Relaxed surfaces of Cu14ZnIn (P4/mmm)

Miller indices refer to the conventional cell with roughly a = 5.3 Å, c = 7.2 Å. A slab's termination, or an adsorbate's site, needn't be the most stable one. Unless it was free, the lattice is the bulk crystal's, which may come from another functional.

A (001) slab (14 Cu, 1 In and 1 Zn atoms), relaxed in RPBE with the first 8 atoms held:
16
Lattice="5.3281 0 0 0 5.3281 0 0 0 19.8294" pbc="T T F"
Cu 1.33 1.33 5.982
Cu 3.998 1.33 5.982
Cu 1.33 3.998 5.982
Cu 3.998 3.998 5.982
Cu 0 0 7.697
Cu 2.664 0 7.697
Cu 0 2.664 7.697
Cu 2.664 2.664 7.697
Cu 1.342 1.342 9.478
Cu 3.986 1.342 9.478
Cu 1.342 3.986 9.478
Cu 3.986 3.986 9.478
Cu 2.664 0 11.242
Cu 0 2.664 11.242
Zn 0 0 11.285
In 2.664 2.664 11.826

A (001) slab (14 Cu, 1 In and 1 Zn atoms), relaxed in RPBE with the first 8 atoms held:
16
Lattice="5.3281 0 0 0 5.3281 0 0 0 19.8294" pbc="T T F"
In 2.664 2.664 5.559
Zn 0 0 5.991
Cu 2.664 0 6.087
Cu 0 2.664 6.087
Cu 1.306 1.306 7.856
Cu 4.022 1.306 7.856
Cu 1.306 4.022 7.856
Cu 4.022 4.022 7.856
Cu 2.664 0 9.632
Cu 0 2.664 9.632
Cu 2.664 2.664 9.608
Cu 0 0 9.672
Cu 1.338 1.338 11.353
Cu 3.99 1.338 11.353
Cu 1.338 3.99 11.353
Cu 3.99 3.99 11.353

A (001) slab with CO added as an adsorbate (1 C, 14 Cu, 1 In, 1 O and 1 Zn atoms), relaxed in RPBE with the first 8 atoms held:
18
Lattice="5.3281 0 0 0 5.3281 0 0 0 19.8294" pbc="T T F"
In 2.664 2.664 5.559
Zn 0 0 5.991
Cu 2.664 0 6.087
Cu 0 2.664 6.087
Cu 1.306 1.306 7.856
Cu 4.022 1.306 7.856
Cu 1.306 4.022 7.856
Cu 4.022 4.022 7.856
Cu 2.664 0.009 9.586
Cu 0 2.706 9.647
Cu 2.664 2.658 9.557
Cu 0 5.28 9.689
Cu 1.318 1.339 11.3
Cu 4.01 1.339 11.3
Cu 1.358 3.991 11.439
Cu 3.973 3.99 11.441
C 2.672 3.967 12.947
O 2.665 3.967 14.116

A (001) slab with CO added as an adsorbate (1 C, 14 Cu, 1 In, 1 O and 1 Zn atoms), relaxed in RPBE with the first 8 atoms held:
18
Lattice="5.3281 0 0 0 5.3281 0 0 0 19.8294" pbc="T T F"
In 2.664 2.664 5.559
Zn 0 0 5.991
Cu 2.664 0 6.087
Cu 0 2.664 6.087
Cu 1.306 1.306 7.856
Cu 4.022 1.306 7.856
Cu 1.306 4.022 7.856
Cu 4.022 4.022 7.856
Cu 2.677 2.677 9.597
Cu 5.31 2.679 9.624
Cu 2.678 5.31 9.623
Cu 5.306 5.306 9.665
Cu 1.332 1.333 11.29
Cu 3.989 1.335 11.323
Cu 1.335 3.989 11.323
Cu 3.992 3.992 11.486
C 3.886 3.894 13.34
O 3.835 3.849 14.492

A (001) slab with CO added as an adsorbate (1 C, 14 Cu, 1 In, 1 O and 1 Zn atoms), relaxed in RPBE with the first 8 atoms held:
18
Lattice="5.3281 0 0 0 5.3281 0 0 0 19.8294" pbc="T T F"
In 2.664 2.664 5.559
Zn 0 0 5.991
Cu 2.664 0 6.087
Cu 0 2.664 6.087
Cu 1.306 1.306 7.856
Cu 4.022 1.306 7.856
Cu 1.306 4.022 7.856
Cu 4.022 4.022 7.856
Cu 2.664 2.664 9.492
Cu 2.664 0 9.639
Cu 0 2.664 9.639
Cu 0 0 9.738
Cu 1.364 1.364 11.399
Cu 3.964 1.364 11.399
Cu 1.364 3.964 11.399
Cu 3.964 3.964 11.399
C 2.664 2.664 12.56
O 2.664 2.664 13.753

A (001) slab with CO2H added as an adsorbate (1 C, 14 Cu, 1 H, 1 In, 2 O and 1 Zn atoms), relaxed in RPBE with the first 8 atoms held:
20
Lattice="5.3281 0 0 0 5.3281 0 0 0 19.8294" pbc="T T F"
In 2.664 2.664 5.559
Zn 0 0 5.991
Cu 2.664 0 6.087
Cu 0 2.664 6.087
Cu 1.306 1.306 7.856
Cu 4.022 1.306 7.856
Cu 1.306 4.022 7.856
Cu 4.022 4.022 7.856
Cu 2.679 2.665 9.59
Cu 5.302 2.666 9.626
Cu 2.694 5.324 9.623
Cu 5.28 5.315 9.672
Cu 1.328 1.313 11.259
Cu 1.334 4.004 11.306
Cu 3.997 1.293 11.431
Cu 3.974 4.029 11.494
C 3.815 3.237 13.29
O 3.834 1.985 13.416
H 3.723 4.886 14.244
O 3.731 3.93 14.448

A (001) slab with CO2H added as an adsorbate (1 C, 14 Cu, 1 H, 1 In, 2 O and 1 Zn atoms), relaxed in RPBE with the first 8 atoms held:
20
Lattice="5.3281 0 0 0 5.3281 0 0 0 19.8294" pbc="T T F"
Cu 1.33 1.33 5.982
Cu 3.998 1.33 5.982
Cu 1.33 3.998 5.982
Cu 3.998 3.998 5.982
Cu 0 0 7.697
Cu 2.664 0 7.697
Cu 0 2.664 7.697
Cu 2.664 2.664 7.697
Cu 1.289 1.351 9.481
Cu 4.038 1.351 9.48
Cu 1.278 3.974 9.483
Cu 4.049 3.974 9.484
Cu 2.664 5.321 11.085
Zn 0.001 5.313 11.365
Cu 5.327 2.724 11.499
In 2.663 2.674 11.58
C 5.322 1.917 13.329
O 5.32 0.661 13.428
H 5.323 3.54 14.33
O 5.318 2.58 14.51

A (001) slab with CO2H added as an adsorbate (1 C, 14 Cu, 1 H, 1 In, 2 O and 1 Zn atoms), relaxed in RPBE with the first 8 atoms held:
20
Lattice="5.3281 0 0 0 5.3281 0 0 0 19.8294" pbc="T T F"
In 2.664 2.664 5.559
Zn 0 0 5.991
Cu 2.664 0 6.087
Cu 0 2.664 6.087
Cu 1.306 1.306 7.856
Cu 4.022 1.306 7.856
Cu 1.306 4.022 7.856
Cu 4.022 4.022 7.856
Cu 2.664 2.651 9.541
Cu 2.665 0.014 9.592
Cu 5.327 2.68 9.65
Cu 5.326 5.303 9.721
Cu 1.306 1.319 11.358
Cu 4.026 1.317 11.363
Cu 1.386 3.992 11.401
Cu 3.94 3.993 11.413
C 2.712 3.254 12.953
O 2.682 1.976 13.061
H 2.711 4.861 13.981
O 2.683 3.898 14.148

A (101) slab (28 Cu, 2 In and 2 Zn atoms), relaxed in RPBE with the first 16 atoms held:
32
Lattice="5.3281 0 0 0 9.139 0 0 0 20.9261" pbc="T T F"
In 2.664 1.44 5.485
Cu 0 1.459 6.042
Cu 1.315 3.769 6.046
Cu 4.013 3.769 6.046
Cu 0 5.992 5.974
Cu 2.664 5.994 6.002
Cu 1.315 8.236 6
Cu 4.013 8.236 6
Cu 1.306 6.715 8.043
Cu 4.022 6.715 8.043
Cu 0 4.48 8.11
Cu 2.664 4.48 8.11
Zn 0 9.049 8.11
Cu 2.664 9.049 8.11
Cu 1.306 2.244 8.177
Cu 4.022 2.244 8.177
Cu 1.303 5.14 10.227
Cu 4.025 5.14 10.227
Cu 0 7.48 10.232
Cu 1.306 0.713 10.272
Cu 4.022 0.713 10.272
Cu 0 2.941 10.272
Cu 2.664 2.936 10.251
In 2.664 7.478 10.29
Cu 1.34 3.66 12.343
Cu 3.988 3.66 12.343
Cu 0 1.415 12.368
Cu 2.664 1.395 12.355
Cu 2.664 5.89 12.464
Zn 0 5.971 12.513
Cu 1.294 8.297 12.469
Cu 4.034 8.297 12.469

A (101) slab (28 Cu, 2 In and 2 Zn atoms), relaxed in RPBE with the first 16 atoms held:
32
Lattice="5.3281 0 0 0 9.139 0 0 0 20.9261" pbc="T T F"
Zn 0 5.967 5.902
Cu 1.3 8.292 5.945
Cu 4.028 8.292 5.945
Cu 0 1.413 6.032
Cu 2.664 1.394 6.04
Cu 2.664 5.896 5.969
Cu 1.338 3.656 6.068
Cu 3.99 3.656 6.068
Cu 1.306 0.721 8.126
Cu 4.022 0.721 8.126
Cu 0 2.926 8.152
Cu 2.664 2.926 8.152
Cu 1.306 5.132 8.177
Cu 4.022 5.132 8.177
Cu 0 7.496 8.152
In 2.664 7.496 8.152
Cu 1.339 2.212 10.258
Cu 3.989 2.212 10.258
Cu 0 4.441 10.283
Cu 2.664 4.45 10.273
Cu 1.301 6.702 10.347
Cu 4.027 6.702 10.347
Zn 0 9.063 10.278
Cu 2.664 9.119 10.344
Cu 0 1.443 12.375
Cu 1.317 3.756 12.359
Cu 4.011 3.756 12.359
Cu 0 5.976 12.415
Cu 2.664 5.98 12.38
Cu 1.313 8.223 12.392
Cu 4.015 8.223 12.392
In 2.664 1.43 12.974

A (101) slab with CO added as an adsorbate (1 C, 28 Cu, 2 In, 1 O and 2 Zn atoms), relaxed in RPBE with the first 16 atoms held:
34
Lattice="5.3281 0 0 0 9.139 0 0 0 20.9261" pbc="T T F"
Zn 0 5.967 5.902
Cu 1.3 8.292 5.945
Cu 4.028 8.292 5.945
Cu 0 1.413 6.032
Cu 2.664 1.394 6.04
Cu 2.664 5.896 5.969
Cu 1.338 3.656 6.068
Cu 3.99 3.656 6.068
Cu 1.306 0.721 8.126
Cu 4.022 0.721 8.126
Cu 0 2.926 8.152
Cu 2.664 2.926 8.152
Cu 1.306 5.132 8.177
Cu 4.022 5.132 8.177
Cu 0 7.496 8.152
In 2.664 7.496 8.152
Cu 3.989 2.213 10.236
Cu 1.339 2.235 10.281
Cu 0.006 4.439 10.267
Cu 2.65 4.452 10.264
Cu 1.288 6.7 10.332
Cu 2.656 9.133 10.319
Zn 5.322 9.07 10.259
Cu 4.014 6.673 10.389
Cu 4.005 3.733 12.317
Cu 1.304 8.267 12.349
Cu 5.324 1.449 12.368
Cu 1.304 3.761 12.436
Cu 2.654 5.992 12.44
Cu 4.009 8.237 12.379
Cu 5.315 5.989 12.475
In 2.667 1.428 12.949
C 1.314 5.234 13.857
O 1.355 5.285 15.036

A (101) slab with CO added as an adsorbate (1 C, 28 Cu, 2 In, 1 O and 2 Zn atoms), relaxed in RPBE with the first 16 atoms held:
34
Lattice="5.3281 0 0 0 9.139 0 0 0 20.9261" pbc="T T F"
In 2.664 1.44 5.485
Cu 0 1.459 6.042
Cu 1.315 3.769 6.046
Cu 4.013 3.769 6.046
Cu 0 5.992 5.974
Cu 2.664 5.994 6.002
Cu 1.315 8.236 6
Cu 4.013 8.236 6
Cu 1.306 6.715 8.043
Cu 4.022 6.715 8.043
Cu 0 4.48 8.11
Cu 2.664 4.48 8.11
Zn 0 9.049 8.11
Cu 2.664 9.049 8.11
Cu 1.306 2.244 8.177
Cu 4.022 2.244 8.177
Cu 0 2.95 10.232
Cu 1.298 5.129 10.242
Cu 4.033 5.13 10.242
Cu 0.001 7.488 10.202
Cu 1.292 0.726 10.274
Cu 4.038 0.726 10.275
Cu 2.664 2.945 10.281
In 2.665 7.482 10.285
Cu 2.666 1.359 12.323
Cu 0.001 1.405 12.423
Cu 1.345 3.663 12.418
Cu 3.985 3.661 12.415
Cu 2.666 5.899 12.459
Zn 0.002 6.016 12.465
Cu 1.295 8.291 12.46
Cu 4.035 8.29 12.461
C 0.014 2.925 13.822
O 0.006 2.92 15

A (101) slab with CO added as an adsorbate (1 C, 28 Cu, 2 In, 1 O and 2 Zn atoms), relaxed in RPBE with the first 16 atoms held:
34
Lattice="5.3281 0 0 0 9.139 0 0 0 20.9261" pbc="T T F"
Zn 0 5.967 5.902
Cu 1.3 8.292 5.945
Cu 4.028 8.292 5.945
Cu 0 1.413 6.032
Cu 2.664 1.394 6.04
Cu 2.664 5.896 5.969
Cu 1.338 3.656 6.068
Cu 3.99 3.656 6.068
Cu 1.306 0.721 8.126
Cu 4.022 0.721 8.126
Cu 0 2.926 8.152
Cu 2.664 2.926 8.152
Cu 1.306 5.132 8.177
Cu 4.022 5.132 8.177
Cu 0 7.496 8.152
In 2.664 7.496 8.152
Cu 0 4.427 10.244
Cu 1.33 2.225 10.266
Cu 3.998 2.226 10.266
Cu 2.664 4.442 10.304
Cu 1.286 6.684 10.345
Cu 4.042 6.684 10.345
Zn 0 9.057 10.25
Cu 2.664 9.13 10.326
Cu 0 1.406 12.354
Cu 1.315 3.757 12.425
Cu 4.014 3.757 12.425
Cu 2.664 6.015 12.354
Cu 1.309 8.231 12.365
Cu 4.019 8.231 12.365
Cu 0 5.999 12.467
In 2.664 1.414 12.931
C 5.325 4.516 13.858
O 5.326 4.491 15.037

A (101) slab with CO added as an adsorbate (1 C, 28 Cu, 2 In, 1 O and 2 Zn atoms), relaxed in RPBE with the first 16 atoms held:
34
Lattice="5.3281 0 0 0 9.139 0 0 0 20.9261" pbc="T T F"
Zn 0 5.967 5.902
Cu 1.3 8.292 5.945
Cu 4.028 8.292 5.945
Cu 0 1.413 6.032
Cu 2.664 1.394 6.04
Cu 2.664 5.896 5.969
Cu 1.338 3.656 6.068
Cu 3.99 3.656 6.068
Cu 1.306 0.721 8.126
Cu 4.022 0.721 8.126
Cu 0 2.926 8.152
Cu 2.664 2.926 8.152
Cu 1.306 5.132 8.177
Cu 4.022 5.132 8.177
Cu 0 7.496 8.152
In 2.664 7.496 8.152
Cu 1.34 2.216 10.242
Cu 3.988 2.216 10.242
Zn 0 9.071 10.25
Cu 0 4.451 10.271
Cu 2.664 4.474 10.297
Cu 2.664 9.126 10.339
Cu 1.333 6.702 10.372
Cu 3.995 6.702 10.372
Cu 1.297 3.739 12.335
Cu 4.032 3.739 12.335
Cu 0 1.455 12.374
Cu 0 5.985 12.379
Cu 1.292 8.278 12.369
Cu 4.036 8.278 12.369
Cu 2.664 6.006 12.512
In 2.664 1.449 12.952
C 2.663 6.017 14.383
O 2.662 6.018 15.536

A (101) slab with CO2H added as an adsorbate (1 C, 28 Cu, 1 H, 2 In, 2 O and 2 Zn atoms), relaxed in RPBE with the first 16 atoms held:
36
Lattice="5.3281 0 0 0 9.139 0 0 0 20.9261" pbc="T T F"
In 2.664 1.44 5.485
Cu 0 1.459 6.042
Cu 1.315 3.769 6.046
Cu 4.013 3.769 6.046
Cu 0 5.992 5.974
Cu 2.664 5.994 6.002
Cu 1.315 8.236 6
Cu 4.013 8.236 6
Cu 1.306 6.715 8.043
Cu 4.022 6.715 8.043
Cu 0 4.48 8.11
Cu 2.664 4.48 8.11
Zn 0 9.049 8.11
Cu 2.664 9.049 8.11
Cu 1.306 2.244 8.177
Cu 4.022 2.244 8.177
Cu 2.666 2.947 10.226
Cu 5.326 2.947 10.243
Cu 1.305 5.151 10.193
Cu 4.025 5.155 10.197
Cu 1.307 0.704 10.277
Cu 4.019 0.704 10.258
In 2.667 7.499 10.318
Cu 5.327 7.526 10.351
Cu 2.672 1.437 12.294
Cu 5.319 1.427 12.319
Cu 1.33 3.626 12.328
Cu 3.999 3.627 12.328
Cu 2.665 5.771 12.379
Zn 0.002 5.884 12.435
Cu 1.263 8.295 12.533
Cu 4.035 8.272 12.589
C 3.245 8.292 14.403
O 1.998 8.31 14.552
H 4.915 8.288 15.324
O 3.964 8.307 15.548

A (101) slab with CO2H added as an adsorbate (1 C, 28 Cu, 1 H, 2 In, 2 O and 2 Zn atoms), relaxed in RPBE with the first 16 atoms held:
36
Lattice="5.3281 0 0 0 9.139 0 0 0 20.9261" pbc="T T F"
In 2.664 1.44 5.485
Cu 0 1.459 6.042
Cu 1.315 3.769 6.046
Cu 4.013 3.769 6.046
Cu 0 5.992 5.974
Cu 2.664 5.994 6.002
Cu 1.315 8.236 6
Cu 4.013 8.236 6
Cu 1.306 6.715 8.043
Cu 4.022 6.715 8.043
Cu 0 4.48 8.11
Cu 2.664 4.48 8.11
Zn 0 9.049 8.11
Cu 2.664 9.049 8.11
Cu 1.306 2.244 8.177
Cu 4.022 2.244 8.177
Cu 1.312 0.717 10.238
Cu 4.018 0.71 10.24
Cu 0 2.945 10.242
Cu 2.667 2.942 10.215
Cu 1.306 5.147 10.255
Cu 4.02 5.151 10.265
Cu 0.002 7.467 10.27
In 2.661 7.457 10.293
Cu 2.675 1.396 12.32
Cu 5.325 1.421 12.346
Cu 1.351 3.597 12.284
Cu 3.994 3.618 12.297
Cu 4.043 8.344 12.424
Cu 1.29 8.375 12.404
Zn 5.295 5.969 12.507
Cu 2.696 5.876 12.567
C 1.978 5.873 14.416
O 0.732 5.877 14.592
H 3.666 5.856 15.31
O 2.717 5.853 15.546

A (101) slab with CO2H added as an adsorbate (1 C, 28 Cu, 1 H, 2 In, 2 O and 2 Zn atoms), relaxed in RPBE with the first 16 atoms held:
36
Lattice="5.3281 0 0 0 9.139 0 0 0 20.9261" pbc="T T F"
Zn 0 5.967 5.902
Cu 1.3 8.292 5.945
Cu 4.028 8.292 5.945
Cu 0 1.413 6.032
Cu 2.664 1.394 6.04
Cu 2.664 5.896 5.969
Cu 1.338 3.656 6.068
Cu 3.99 3.656 6.068
Cu 1.306 0.721 8.126
Cu 4.022 0.721 8.126
Cu 0 2.926 8.152
Cu 2.664 2.926 8.152
Cu 1.306 5.132 8.177
Cu 4.022 5.132 8.177
Cu 0 7.496 8.152
In 2.664 7.496 8.152
Cu 1.34 2.218 10.236
Cu 3.988 2.217 10.238
Cu 0.001 4.464 10.292
Cu 2.659 4.47 10.274
Cu 2.662 9.128 10.317
Zn 5.326 9.068 10.252
Cu 1.3 6.691 10.375
Cu 4.015 6.676 10.405
Cu 1.323 3.712 12.313
Cu 4.01 3.731 12.319
Cu 1.315 8.298 12.341
Cu 0.001 1.452 12.364
Cu 4.017 8.283 12.354
Cu 2.672 5.997 12.504
Cu 5.302 5.99 12.489
In 2.671 1.437 12.985
C 1.959 5.966 14.354
O 0.717 5.955 14.538
H 3.659 5.971 15.219
O 2.716 5.963 15.474

A (001) slab with C added as an adsorbate (1 C, 14 Cu, 1 In and 1 Zn atoms), relaxed in RPBE with the first 8 atoms held:
17
Lattice="5.3281 0 0 0 5.3281 0 0 0 19.8294" pbc="T T F"
In 2.664 2.664 5.559
Zn 0 0 5.991
Cu 2.664 0 6.087
Cu 0 2.664 6.087
Cu 1.306 1.306 7.856
Cu 4.022 1.306 7.856
Cu 1.306 4.022 7.856
Cu 4.022 4.022 7.856
Cu 2.664 0 9.62
Cu 0 2.664 9.62
Cu 2.664 2.664 9.576
Cu 0 0 9.708
Cu 1.306 1.306 11.445
Cu 4.022 1.306 11.445
Cu 1.306 4.022 11.445
Cu 4.022 4.022 11.445
C 2.664 2.664 11.649

A (101) slab with C added as an adsorbate (1 C, 28 Cu, 2 In and 2 Zn atoms), relaxed in RPBE with the first 16 atoms held:
33
Lattice="5.3281 0 0 0 9.139 0 0 0 20.9261" pbc="T T F"
Zn 0 5.967 5.902
Cu 1.3 8.292 5.945
Cu 4.028 8.292 5.945
Cu 0 1.413 6.032
Cu 2.664 1.394 6.04
Cu 2.664 5.896 5.969
Cu 1.338 3.656 6.068
Cu 3.99 3.656 6.068
Cu 1.306 0.721 8.126
Cu 4.022 0.721 8.126
Cu 0 2.926 8.152
Cu 2.664 2.926 8.152
Cu 1.306 5.132 8.177
Cu 4.022 5.132 8.177
Cu 0 7.496 8.152
In 2.664 7.496 8.152
Cu 1.306 2.211 10.242
Cu 3.956 2.21 10.222
Cu 2.682 4.429 10.247
Cu 2.612 0.025 10.312
Cu 0.022 4.461 10.286
Cu 4.096 6.693 10.34
Zn 5.26 9.067 10.336
Cu 1.407 6.784 10.452
Cu 5.233 1.555 12.342
Cu 1.351 3.714 12.334
Cu 4.13 3.674 12.347
C 1.765 7.099 12.444
Cu 2.93 5.665 12.471
Cu 0.123 5.985 12.504
Cu 3.507 8.105 12.484
Cu 0.692 8.541 12.878
In 2.597 1.47 13.048

A (101) slab with C added as an adsorbate (1 C, 28 Cu, 2 In and 2 Zn atoms), relaxed in RPBE with the first 16 atoms held:
33
Lattice="5.3281 0 0 0 9.139 0 0 0 20.9261" pbc="T T F"
In 2.664 1.44 5.485
Cu 0 1.459 6.042
Cu 1.315 3.769 6.046
Cu 4.013 3.769 6.046
Cu 0 5.992 5.974
Cu 2.664 5.994 6.002
Cu 1.315 8.236 6
Cu 4.013 8.236 6
Cu 1.306 6.715 8.043
Cu 4.022 6.715 8.043
Cu 0 4.48 8.11
Cu 2.664 4.48 8.11
Zn 0 9.049 8.11
Cu 2.664 9.049 8.11
Cu 1.306 2.244 8.177
Cu 4.022 2.244 8.177
Cu 4.038 0.745 10.248
Cu 2.646 2.961 10.231
Cu 5.309 2.961 10.23
Cu 1.278 5.18 10.229
Cu 4.006 5.159 10.194
Cu 0.057 7.493 10.204
Cu 1.322 0.689 10.31
In 2.728 7.491 10.367
Cu 2.761 1.494 12.336
Cu 1.256 3.673 12.301
Cu 3.963 3.677 12.308
Cu 0.161 1.544 12.363
Cu 4.513 8.553 12.451
Cu 2.368 5.728 12.572
Zn 5.097 5.989 12.62
Cu 1.744 8.356 12.757
C 3.361 7.227 13.028

A (101) slab with C added as an adsorbate (1 C, 28 Cu, 2 In and 2 Zn atoms), relaxed in RPBE with the first 16 atoms held:
33
Lattice="5.3281 0 0 0 9.139 0 0 0 20.9261" pbc="T T F"
In 2.664 1.44 5.485
Cu 0 1.459 6.042
Cu 1.315 3.769 6.046
Cu 4.013 3.769 6.046
Cu 0 5.992 5.974
Cu 2.664 5.994 6.002
Cu 1.315 8.236 6
Cu 4.013 8.236 6
Cu 1.306 6.715 8.043
Cu 4.022 6.715 8.043
Cu 0 4.48 8.11
Cu 2.664 4.48 8.11
Zn 0 9.049 8.11
Cu 2.664 9.049 8.11
Cu 1.306 2.244 8.177
Cu 4.022 2.244 8.177
Cu 1.302 5.14 10.224
Cu 4.026 5.14 10.224
Cu 0 7.458 10.237
Cu 1.318 0.71 10.289
Cu 4.01 0.71 10.289
Cu 2.664 2.944 10.254
Cu 0 2.961 10.267
In 2.664 7.453 10.311
C 0 8.987 11.607
Cu 2.664 1.446 12.397
Cu 1.352 3.682 12.368
Cu 3.977 3.682 12.368
Cu 0 1.557 12.468
Cu 2.664 5.882 12.539
Zn 0 5.866 12.614
Cu 1.39 8.137 12.66
Cu 3.938 8.137 12.66

A (101) slab (28 Cu, 2 In and 2 Zn atoms), relaxed in RPBE with the first 16 atoms held:
32
Lattice="5.3281 0 0 0 9.139 0 0 0 20.9261" pbc="T T F"
In 2.664 1.44 5.485
Cu 0 1.459 6.042
Cu 1.315 3.769 6.046
Cu 4.013 3.769 6.046
Cu 0 5.992 5.974
Cu 2.664 5.994 6.002
Cu 1.315 8.236 6
Cu 4.013 8.236 6
Cu 1.306 6.715 8.043
Cu 4.022 6.715 8.043
Cu 0 4.48 8.11
Cu 2.664 4.48 8.11
Zn 0 9.049 8.11
Cu 2.664 9.049 8.11
Cu 1.306 2.244 8.177
Cu 4.022 2.244 8.177
Cu 2.659 2.947 10.243
Cu 4.02 5.15 10.222
Cu 1.298 5.151 10.221
Cu 5.322 7.484 10.227
Cu 1.303 0.716 10.266
Cu 4.017 0.715 10.264
Cu 5.324 2.948 10.265
In 2.659 7.482 10.293
Cu 2.658 1.401 12.337
Cu 1.332 3.668 12.338
Cu 3.981 3.668 12.339
Cu 5.322 1.416 12.358
Cu 2.655 5.896 12.471
Zn 5.32 5.976 12.509
Cu 1.283 8.299 12.467
Cu 4.025 8.302 12.47

A (001) slab (28 Cu, 2 In and 2 Zn atoms), relaxed in RPBE with the first 16 atoms held:
32
Lattice="5.3281 0 0 0 5.3281 0 0 0 27.2545" pbc="T T F"
Cu 1.336 1.336 5.983
Cu 3.992 1.336 5.983
Cu 1.336 3.992 5.983
Cu 3.992 3.992 5.983
Cu 0 0 7.664
Cu 2.664 0 7.692
Cu 0 2.664 7.692
Cu 2.664 2.664 7.702
Cu 1.306 1.306 9.474
Cu 4.022 1.306 9.474
Cu 1.306 4.022 9.474
Cu 4.022 4.022 9.474
Zn 0 0 11.409
Cu 2.664 0 11.409
Cu 0 2.664 11.409
In 2.664 2.664 11.409
Cu 1.304 1.304 13.346
Cu 4.024 1.304 13.346
Cu 1.304 4.024 13.346
Cu 4.024 4.024 13.346
Cu 0 0 15.129
Cu 2.664 0 15.118
Cu 0 2.664 15.118
Cu 2.664 2.664 15.111
Cu 1.339 1.339 16.886
Cu 3.989 1.339 16.886
Cu 1.339 3.989 16.886
Cu 3.989 3.989 16.886
Cu 2.664 0 18.643
Cu 0 2.664 18.643
Zn 0 0 18.706
In 2.664 2.664 19.175

A (001) slab with H added as an adsorbate (56 Cu, 1 H, 4 In and 4 Zn atoms), relaxed in RPBE with the first 32 atoms held:
65
Lattice="5.3281 5.3281 0 -5.3281 5.3281 0 0 0 27.2545" pbc="T T F"
In -2.664 2.664 5.578
In 2.664 2.664 5.578
Zn 0 0 6.044
Zn 0 5.328 6.044
Cu 0 2.664 6.112
Cu -2.664 5.328 6.112
Cu 2.664 5.328 6.112
Cu 0 7.992 6.112
Cu -1.337 1.337 7.867
Cu 1.337 1.337 7.867
Cu -3.991 3.991 7.867
Cu -1.337 3.991 7.867
Cu 1.337 3.991 7.867
Cu 3.991 3.991 7.867
Cu -1.337 6.665 7.867
Cu 1.337 6.665 7.867
Cu 0 0 9.633
Cu -2.664 2.664 9.633
Cu 0 2.664 9.633
Cu 2.664 2.664 9.633
Cu -2.664 5.328 9.633
Cu 0 5.328 9.633
Cu 2.664 5.328 9.633
Cu 0 7.992 9.633
Cu -1.306 1.306 11.409
Cu 1.306 1.306 11.409
Cu -4.022 4.022 11.409
Cu -1.306 4.022 11.409
Cu 1.306 4.022 11.409
Cu 4.022 4.022 11.409
Cu -1.306 6.635 11.409
Cu 1.306 6.635 11.409
Zn 0 0 13.343
Zn 0 5.328 13.343
In -2.664 2.664 13.381
Cu -0.003 2.664 13.358
In 2.664 2.664 13.36
Cu -2.664 5.325 13.358
Cu 2.664 5.331 13.358
Cu 0.003 7.992 13.358
Cu -1.284 1.284 15.301
Cu 1.302 1.302 15.288
Cu -4.045 4.045 15.301
Cu -1.284 4.045 15.301
Cu 1.302 4.026 15.288
Cu 4.026 4.026 15.288
Cu -1.302 6.631 15.288
Cu 1.284 6.612 15.301
Cu -2.664 2.664 16.995
Cu 0.008 2.664 17.076
Cu 2.664 2.664 17.07
Cu -2.664 5.337 17.076
Cu 2.664 5.32 17.076
Cu -0.008 7.992 17.076
Cu 0 0 17.156
Cu 0 5.328 17.156
Cu 1.337 1.337 18.805
Cu -1.359 1.359 18.831
Cu -3.969 3.969 18.831
Cu -1.359 3.969 18.831
Cu 1.337 3.991 18.805
Cu 3.991 3.991 18.805
Cu -1.337 6.665 18.805
Cu 1.359 6.687 18.831
H -2.664 2.664 19.333

A (001) slab with H added as an adsorbate (56 Cu, 1 H, 4 In and 4 Zn atoms), relaxed in RPBE with the first 32 atoms held:
65
Lattice="5.3281 5.3281 0 -5.3281 5.3281 0 0 0 27.2545" pbc="T T F"
In -2.664 2.664 5.578
In 2.664 2.664 5.578
Zn 0 0 6.044
Zn 0 5.328 6.044
Cu 0 2.664 6.112
Cu -2.664 5.328 6.112
Cu 2.664 5.328 6.112
Cu 0 7.992 6.112
Cu -1.337 1.337 7.867
Cu 1.337 1.337 7.867
Cu -3.991 3.991 7.867
Cu -1.337 3.991 7.867
Cu 1.337 3.991 7.867
Cu 3.991 3.991 7.867
Cu -1.337 6.665 7.867
Cu 1.337 6.665 7.867
Cu 0 0 9.633
Cu -2.664 2.664 9.633
Cu 0 2.664 9.633
Cu 2.664 2.664 9.633
Cu -2.664 5.328 9.633
Cu 0 5.328 9.633
Cu 2.664 5.328 9.633
Cu 0 7.992 9.633
Cu -1.306 1.306 11.409
Cu 1.306 1.306 11.409
Cu -4.022 4.022 11.409
Cu -1.306 4.022 11.409
Cu 1.306 4.022 11.409
Cu 4.022 4.022 11.409
Cu -1.306 6.635 11.409
Cu 1.306 6.635 11.409
Zn 0.002 5.326 13.342
Zn 5.326 5.326 13.342
In -2.664 2.663 13.363
Cu 0.003 2.667 13.353
Cu -2.664 5.328 13.353
Cu 2.664 5.328 13.365
In -2.664 7.99 13.372
Cu -0.003 7.995 13.353
Cu -1.288 1.309 15.287
Cu -1.299 4.025 15.29
Cu 1.299 4.03 15.3
Cu 4.029 4.03 15.3
Cu -4.041 6.612 15.288
Cu -1.287 6.612 15.288
Cu 1.288 6.637 15.287
Cu 1.299 9.353 15.29
Cu -2.664 7.966 17.033
Cu -2.664 2.665 17.055
Cu 0.02 2.673 17.089
Cu -2.664 5.324 17.072
Cu 0.024 5.309 17.132
Cu 2.664 5.348 17.057
Cu 5.304 5.309 17.132
Cu -0.02 8.001 17.089
Cu -1.33 1.366 18.791
Cu -1.333 3.99 18.792
Cu -4.001 6.63 18.794
Cu -1.328 6.63 18.794
Cu 1.33 6.694 18.791
Cu 1.333 9.318 18.792
Cu 1.371 3.98 18.866
Cu 3.957 3.98 18.866
H 2.664 3.826 19.884
